Crystal record: In5Bi3S3 (Pmm2)

In5Bi3S3 was derived from In5As3S3 (Pmm2; itself a constructed crystal) by replacing As by Bi.

Method
We optimised the atoms and lattice with plane-wave r2SCAN in VASP, keeping the symmetry. For comparison we relaxed it with PBEsol (VASP) and the machine-learned potential PET-OMAD-S.

Computing times, on virtual CPUs of a shared Intel Xeon server
Method | k-points | One run
r2SCAN (VASP) | 6×2×4 | not given
PBEsol (VASP) | 6×2×4 | not given
r2SCAN+D3(BJ) (GPAW) | 6×2×4 | 8.5 min on 8 CPUs
PET-OMAD-S | n/a | under 1 s on 1 CPU
One run is the wall time to compute the 11-atom cell from scratch, at fixed geometry with those k-points, plus any analysis of its bands, orbitals and charges, which differs between methods.

The formation energy's elemental references include the S8 molecule. Optical values are for the mean permittivity over polarisations, from direct transitions, broadened by 0.1 eV or more, and lack excitons, local fields and phonons. They have a k-mesh of their own (8×4×6), which can leave them a few per cent off. In tests on known crystals, the index and extinction at 193 nm were typically 0.1 off, and at times 0.6.

Structure
data_In5Bi3S3
_symmetry_space_group_name_H-M 'Pmm2'
_symmetry_Int_Tables_number 25
_cell_length_a 4.458
_cell_length_b 13.377
_cell_length_c 6.526
_cell_angle_alpha 90
_cell_angle_beta 90
_cell_angle_gamma 90
loop_
_atom_site_label
_atom_site_fract_x
_atom_site_fract_y
_atom_site_fract_z
S1 0 0.5 0.844
S2 0.5 0.3406 0.2627
Bi1 0.5 0 0.2585
Bi2 0 0.1875 0.7618
In1 0 0 0.9792
In2 0 0.3522 0.0536
In3 0.5 0.188 0.486

Properties
Property | Method and value
Formation energy (eV/atom) | r2SCAN gives −0.294, PBEsol gives −0.136, PET-OMAD-S gives −0.145
Volume per atom (Å³) | r2SCAN gives 35.39, PBEsol gives 34.79, PET-OMAD-S gives 34.64
Reflectance at 589 nm (%) | r2SCAN gives 37.4, PBEsol gives 37.7
Refractive index at 589 nm | r2SCAN gives 3.46, PBEsol gives 3.18
Extinction coefficient at 193 nm | r2SCAN gives 1.70, PBEsol gives 1.70
Bulk modulus (GPa) | PET-OMAD-S gives 24

It has no band gap in r2SCAN. mBJ in the program VASP has no result, as it failed a test of convergence.

Stability
At 0 K, PET-OMAD-S finds no imaginary vibration in a supercell of 44 atoms.